Relaxed crystal structures

MoAl2As2S2 (R3m), relaxed in r2SCAN:
{"group": "R3m", "cell": {"a": 3.531, "c": 40.412}, "sites": [["Mo", "3a", 0, 0, 0], ["As", "3a", 0, 0, 0.371], ["As", "3a", 0, 0, 0.2957], ["Al", "3a", 0, 0, 0.4301], ["Al", "3a", 0, 0, 0.2366], ["S", "3a", 0, 0, 0.1226], ["S", "3a", 0, 0, 0.8774]]}

Mg3MoAs2S2 (P63/mmc), relaxed in r2SCAN:
{"group": "P6_3/mmc", "cell": {"a": 3.599, "c": 25.372}, "sites": [["Mo", "2c", "1/3", "2/3", 0.25], ["As", "4e", 0, 0, 0.1893], ["Mg", "4f", "1/3", "2/3", 0.1194], ["S", "4f", "2/3", "1/3", 0.0599], ["Mg", "2a", 0, 0, 0]]}

Sc2MoAs2S2 (R3m), relaxed in r2SCAN:
{"group": "R3m", "cell": {"a": 3.632, "c": 38.32}, "sites": [["Mo", "3a", 0, 0, 0], ["As", "3a", 0, 0, 0.3732], ["As", "3a", 0, 0, 0.2935], ["Sc", "3a", 0, 0, 0.0904], ["Sc", "3a", 0, 0, 0.9096], ["S", "3a", 0, 0, 0.7896], ["S", "3a", 0, 0, 0.5437]]}

Mo3Si4As4Se2S6 (Cm), relaxed in r2SCAN:
{"group": "Cm", "cell": {"a": 5.97, "b": 10.338, "c": 13.141, "beta": 98.36}, "sites": [["Mo", "2a", 0.3333, 0, 0], ["Mo", "4b", 0.8601, 0.1577, 0], ["Se", "2a", 0.0592, 0, 0.1292], ["Se", "2a", 0.9765, 0, 0.8708], ["As", "4b", 0.0548, 0.3333, 0.1155], ["As", "4b", 0.9809, 0.3334, 0.8845], ["Si", "4b", 0.113, 0.3333, 0.2966], ["Si", "4b", 0.9229, 0.3334, 0.7034], ["S", "2a", 0.4791, 0, 0.3625], ["S", "2a", 0.2464, 0, 0.6375], ["S", "4b", 0.9616, 0.1723, 0.3623], ["S", "4b", 0.7298, 0.1721, 0.6378]]}

W3Mo2Te6S4 (P1), relaxed in r2SCAN:
{"group": "P1", "cell": {"a": 9.014, "b": 5.884, "c": 8.327, "alpha": 77.61, "beta": 70.3, "gamma": 108.95}, "sites": [["Mo", "1a", 0, 0, 0], ["Mo", "1a", 0.2134, 0.6156, 0.0006], ["W", "1a", 0.7863, 0.4051, -0.0002], ["W", "1a", 0.4143, 0.1937, 0.0001], ["W", "1a", 0.5856, 0.7811, 0.0003], ["Te", "1a", 0.8946, 0.5352, 0.2504], ["Te", "1a", 0.1058, 0.7918, 0.7499], ["Te", "1a", 0.1059, 0.1413, 0.248], ["Te", "1a", 0.3141, 0.3958, 0.7521], ["Te", "1a", 0.6857, 0.9342, 0.2483], ["Te", "1a", 0.894, 0.1883, 0.7521], ["S", "1a", 0.3166, 0.761, 0.2096], ["S", "1a", 0.4921, 0.9753, 0.7912], ["S", "1a", 0.5079, 0.3576, 0.2091], ["S", "1a", 0.6833, 0.5722, 0.7909]]}

SnTa2MoS6 (P6322), relaxed in PBEsol:
{"group": "P6_322", "cell": {"a": 5.646, "c": 14.555}, "sites": [["Mo", "2a", 0, 0, 0], ["Ta", "4f", "1/3", "2/3", 0.0004], ["Sn", "2c", "1/3", "2/3", 0.25], ["S", "12i", 0.329, 0.0033, 0.107]]}

SnTa2MoSe3S3 (P63), relaxed in r2SCAN:
{"group": "P6_3", "cell": {"a": 5.835, "c": 15.107}, "sites": [["Mo", "2a", 0, 0, 0], ["Ta", "2b", "1/3", "2/3", -0.0004], ["Ta", "2b", "1/3", "2/3", 0.4987], ["Sn", "2b", "1/3", "2/3", 0.2244], ["S", "6c", 0.3306, 0.0044, 0.1003], ["Se", "6c", 0.3272, 0.9977, 0.8881]]}

BiHfTaMoS6 (P63/m), relaxed in PBEsol:
{"group": "P6_3/m", "cell": {"a": 5.757, "c": 14.104}, "sites": [["Hf", "2a", 0, 0, 0.25], ["Bi", "2b", 0, 0, 0], ["Mo", "2c", "1/3", "2/3", 0.25], ["Ta", "2d", "2/3", "1/3", 0.25], ["S", "12i", 0.3479, 0.9961, 0.1395]]}

SnTa2MoTeSe2S3 (P-1), relaxed in r2SCAN:
{"group": "P-1", "cell": {"a": 5.872, "b": 5.907, "c": 15.126, "alpha": 93.48, "beta": 86.6, "gamma": 119.94}, "sites": [["Sn", "1a", 0, 0, 0], ["Sn", "1b", 0, 0, 0.5], ["Ta", "2i", 0.0399, 0.0118, 0.2524], ["Mo", "2i", 0.3892, 0.6704, 0.2516], ["Ta", "2i", 0.729, 0.3625, 0.2518], ["Te", "2i", 0.4032, -0.005, 0.1264], ["S", "2i", 0.064, 0.3401, 0.1531], ["S", "2i", 0.7262, 0.671, 0.1498], ["Se", "2i", 0.3791, 0.0217, 0.3579], ["Se", "2i", 0.044, 0.368, 0.3658], ["S", "2i", 0.7041, 0.6902, 0.3537]]}

SnTa2MoSe3S3 (P63), relaxed in HSEsol:
{"group": "P6_3", "cell": {"a": 5.742, "c": 14.964}, "sites": [["Mo", "2a", 0, 0, 0], ["Ta", "2b", "1/3", "2/3", 0], ["Ta", "2b", "1/3", "2/3", 0.4985], ["Sn", "2b", "1/3", "2/3", 0.226], ["S", "6c", 0.3297, 0.0054, 0.101], ["Se", "6c", 0.3258, 0.9969, 0.8876]]}

SnTa2MoSe3S3 (P-1), relaxed in r2SCAN:
{"group": "P-1", "cell": {"a": 5.818, "b": 5.841, "c": 14.913, "alpha": 92.19, "beta": 89.05, "gamma": 119.89}, "sites": [["Sn", "1a", 0, 0, 0], ["Sn", "1b", 0, 0, 0.5], ["Ta", "2i", 0.0286, 0.0142, 0.2477], ["Mo", "2i", 0.3728, 0.6796, 0.2474], ["Ta", "2i", 0.7064, 0.3588, 0.247], ["Se", "2i", 0.372, 0.0022, 0.1347], ["S", "2i", 0.0377, 0.3451, 0.1466], ["S", "2i", 0.6968, 0.672, 0.1433], ["Se", "2i", 0.3745, 0.0248, 0.3587], ["Se", "2i", 0.0397, 0.3705, 0.3622], ["S", "2i", 0.698, 0.6918, 0.3499]]}

SnTa2MoSe3S3 (P3m1), relaxed in r2SCAN:
{"group": "P3m1", "cell": {"a": 3.354, "c": 21.816}, "sites": [["Sn", "1b", "1/3", "2/3", 0], ["S", "1b", "1/3", "2/3", 0.1282], ["Ta", "1a", 0, 0, 0.1994], ["S", "1b", "1/3", "2/3", 0.2692], ["Se", "1a", 0, 0, 0.4203], ["Mo", "1b", "1/3", "2/3", 0.4956], ["Se", "1a", 0, 0, 0.5707], ["Se", "1b", "1/3", "2/3", 0.7234], ["Ta", "1c", "2/3", "1/3", 0.801], ["S", "1b", "1/3", "2/3", 0.8715]]}
